Relaxed point defects in GdCu2Si2 (I4/mmm)

Each is one defect in a periodic cell, named by the atoms that it adds and removes. Nearby atoms may have rearranged, and its site needn't be the most stable one. Unless it was free, the lattice is the bulk crystal's, which may come from another functional.

One interstitial H atom (Cu8Gd4HSi8), relaxed in r2SCAN with the lattice free:
21
Lattice="2.0032 2.0035 4.96 -8.0091 0.0001 -0.0016 6.0079 -6.0011 4.9567" pbc="T T T"
Cu -4.005 -2 2.472
Cu 0.002 -2.003 2.465
Cu -1.997 -0.063 2.479
Cu -6.009 0.017 2.491
Si -3.999 0.014 3.745
Si -0.021 -4.011 3.76
Si 4.03 -4.009 3.766
Si -0.003 -0.002 3.764
Gd -1.986 -2.015 4.938
Gd 1.989 -2.014 4.938
Gd -1.999 1.974 4.959
Gd 2.004 1.981 4.95
H 4.006 -1.685 5.901
Si 4.009 -4.1 6.133
Si 0.001 -4.022 6.124
Si 0.002 -0.029 6.129
Si -4.002 0.052 6.139
Cu 2.013 -3.99 7.411
Cu 6.001 -3.997 7.419
Cu 0.002 -2.027 7.417
Cu 4.01 -2.082 7.51
